Relaxed crystal structures

Ta2NF7 (C2/m), relaxed in HSE06:
{"group": "C2/m", "cell": {"a": 10.169, "b": 4.044, "c": 7.974, "beta": 112.7}, "sites": [["Ta", "4i", -0.0002, 0, 0.2321], ["N", "2a", 0, 0, 0], ["F", "2c", 0, 0, 0.5], ["F", "4i", 0.4983, 0, 0.2556], ["F", "4i", 0.1955, 0, 0.3664], ["F", "4i", 0.8026, 0, 0.1726]]}

Zn2Ta2NF11 (I4/mmm), relaxed in HSE06:
{"group": "I4/mmm", "cell": {"a": 5.697, "c": 15.602}, "sites": [["Ta", "4e", 0, 0, 0.1187], ["Zn", "4e", 0, 0, 0.3769], ["N", "2a", 0, 0, 0], ["F", "2b", 0, 0, 0.5], ["F", "4e", 0, 0, 0.2511], ["F", "16m", 0.2396, 0.2396, 0.131]]}

Zn2Ta2NF11 (P4/mmm), relaxed in HSE06:
{"group": "P4/mmm", "cell": {"a": 5.707, "c": 7.856}, "sites": [["Ta", "2g", 0, 0, 0.2336], ["Zn", "2h", 0.5, 0.5, 0.2519], ["N", "1a", 0, 0, 0], ["F", "1b", 0, 0, 0.5], ["F", "1c", 0.5, 0.5, 0], ["F", "1d", 0.5, 0.5, 0.5], ["F", "8r", 0.238, 0.238, 0.2614]]}

Zn2Ta2NF11 (C2/c), relaxed in HSE06:
{"group": "C2/c", "cell": {"a": 11.119, "b": 8.073, "c": 11.236, "beta": 92.46}, "sites": [["Zn", "8f", 0.1137, 0.4981, 0.1313], ["Ta", "8f", 0.1223, 0.0018, 0.6175], ["N", "4a", 0, 0, 0], ["F", "4b", 0, 0.5, 0], ["F", "4e", 0, 0.0245, 0.25], ["F", "4e", 0, 0.4581, 0.25], ["F", "8f", 0.1165, 0.2364, 0.6494], ["F", "8f", 0.1466, 0.2339, 0.121], ["F", "8f", 0.2371, 0.0024, 0.2663], ["F", "8f", 0.2461, 0.4692, 0.4812]]}

Zn2Ta2NF11 (C2), relaxed in HSE06:
{"group": "C2", "cell": {"a": 8.071, "b": 15.562, "c": 12.672, "beta": 108.38}, "sites": [["Ta", "2a", 0, 0.994, 0], ["Ta", "2a", 0, 0.7555, 0], ["Ta", "4c", 0.1704, 0.0082, 0.3407], ["Ta", "4c", 0.17, 0.2467, 0.3355], ["Zn", "2a", 0, 0.2525, 0], ["Zn", "2a", 0, 0.4969, 0], ["Zn", "4c", 0.1569, 0.5054, 0.313], ["Zn", "4c", 0.1686, 0.7492, 0.333], ["N", "2a", 0, 0.8771, 0], ["N", "4c", 0.1719, 0.1266, 0.3406], ["F", "2a", 0, 0.1283, 0], ["F", "2a", 0, 0.6281, 0], ["F", "2a", 0, 0.3722, 0], ["F", "4c", 0.1698, 0.3783, 0.3303], ["F", "4c", 0.1603, 0.8761, 0.3173], ["F", "4c", 0.1794, 0.6265, 0.348], ["F", "4c", 0.1113, 0.0054, 0.1658], ["F", "4c", 0.1083, 0.2534, 0.1759], ["F", "4c", 0.0398, 0.5054, 0.1582], ["F", "4c", 0.0618, 0.7449, 0.1601], ["F", "4c", 0.221, 0.0106, 0.9777], ["F", "4c", 0.2439, 0.7451, 0.0124], ["F", "4c", 0.41, 0.9938, 0.3473], ["F", "4c", 0.4145, 0.258, 0.3469], ["F", "4c", 0.4217, 0.4957, 0.3101], ["F", "4c", 0.4254, 0.7585, 0.3234], ["F", "4c", 0.219, 0.9901, 0.4944], ["F", "4c", 0.2306, 0.2644, 0.4947]]}

Zn4Ta3NF20 (C2/m), relaxed in r2SCAN:
{"group": "C2/m", "cell": {"a": 16.546, "b": 5.668, "c": 11.847, "beta": 128.3}, "sites": [["Ta", "4i", 0.1383, 0, 0.0786], ["Ta", "2c", 0, 0, 0.5], ["Zn", "4i", 0.4213, 0, 0.1976], ["Zn", "4i", 0.7014, 0, 0.3651], ["N", "2a", 0, 0, 0], ["F", "4i", 0.2953, 0, 0.1703], ["F", "4i", 0.553, 0, 0.2494], ["F", "4i", 0.8588, 0, 0.4178], ["F", "8j", 0.1297, 0.234, 0.9504], ["F", "8j", 0.1828, 0.2473, 0.2167], ["F", "8j", 0.9738, 0.2382, 0.3669], ["F", "4f", 0.25, 0.25, 0.5]]}

Zn2Ta2NF11 (P4/mmm), relaxed in r2SCAN:
{"group": "P4/mmm", "cell": {"a": 5.641, "c": 15.769}, "sites": [["Ta", "1a", 0, 0, 0], ["Ta", "2g", 0, 0, 0.2404], ["Ta", "1d", 0.5, 0.5, 0.5], ["Zn", "1b", 0, 0, 0.5], ["Zn", "1c", 0.5, 0.5, 0], ["Zn", "2h", 0.5, 0.5, 0.2402], ["N", "2g", 0, 0, 0.1275], ["F", "2g", 0, 0, 0.382], ["F", "2h", 0.5, 0.5, 0.122], ["F", "2h", 0.5, 0.5, 0.3801], ["F", "4j", 0.2429, 0.2429, 0], ["F", "8r", 0.2449, 0.2449, 0.2609], ["F", "4k", 0.262, 0.262, 0.5]]}

Zn2Ta2NF11 (Cmmm), relaxed in HSE06:
{"group": "Cmmm", "cell": {"a": 15.51, "b": 8.104, "c": 12.1}, "sites": [["Ta", "8o", 0.1188, 0, 0.1675], ["Ta", "4h", 0.3807, 0, 0.5], ["Zn", "8o", 0.3794, 0, 0.1586], ["Zn", "4h", 0.1225, 0, 0.5], ["N", "4k", 0, 0, 0.1468], ["N", "2c", 0.5, 0, 0.5], ["F", "8o", 0.2498, 0, 0.1652], ["F", "4l", 0, 0.5, 0.1935], ["F", "4g", 0.1394, 0, 0], ["F", "4g", 0.3829, 0, 0], ["F", "4h", 0.2461, 0, 0.5], ["F", "2d", 0, 0, 0.5], ["F", "8o", 0.1216, 0, 0.3248], ["F", "8o", 0.3641, 0, 0.3417], ["F", "16r", 0.132, 0.2356, 0.1655], ["F", "8q", 0.369, 0.2394, 0.5]]}

Zn(NH2)2 (I-43m), relaxed in r2SCAN:
{"group": "I-43m", "cell": {"a": 9.969}, "sites": [["Zn", "12d", 0.25, 0.5, 0], ["N", "24g", 0.1317, 0.1317, 0.4], ["H", "24g", 0.1942, 0.1942, 0.349], ["H", "24g", 0.0824, 0.0824, 0.3256]]}

Zn2Ta2NF11 (Cmme), relaxed in HSE06:
{"group": "Cmme", "cell": {"a": 16.113, "b": 15.405, "c": 8.095}, "sites": [["Ta", "16o", 0.1276, 0.3704, 0.249], ["Zn", "16o", 0.1164, 0.6313, 0.2512], ["N", "8n", 0.1222, 0.25, 0.2518], ["F", "8m", 0, 0.3812, 0.2685], ["F", "8m", 0, 0.6457, 0.2797], ["F", "8n", 0.1515, 0.25, 0.754], ["F", "16o", 0.1164, 0.5027, 0.2488], ["F", "16o", 0.2434, 0.3867, 0.2278], ["F", "16o", 0.1336, 0.3839, 0.4851], ["F", "16o", 0.1122, 0.3816, 0.0138]]}

Zn2Ta2NF11 (Fmmm), no spin, relaxed in HSE06:
{"group": "Fmmm", "cell": {"a": 16.173, "b": 15.397, "c": 8.125}, "sites": [["Ta", "16o", 0.1276, 0.1205, 0], ["Zn", "16o", 0.1166, 0.3815, 0], ["N", "8g", 0.1224, 0, 0], ["F", "8h", 0, 0.1309, 0], ["F", "8h", 0, 0.397, 0], ["F", "8g", 0.3476, 0, 0], ["F", "16o", 0.116, 0.2529, 0], ["F", "16o", 0.2433, 0.1373, 0], ["F", "32p", 0.1228, 0.1328, 0.2357]]}
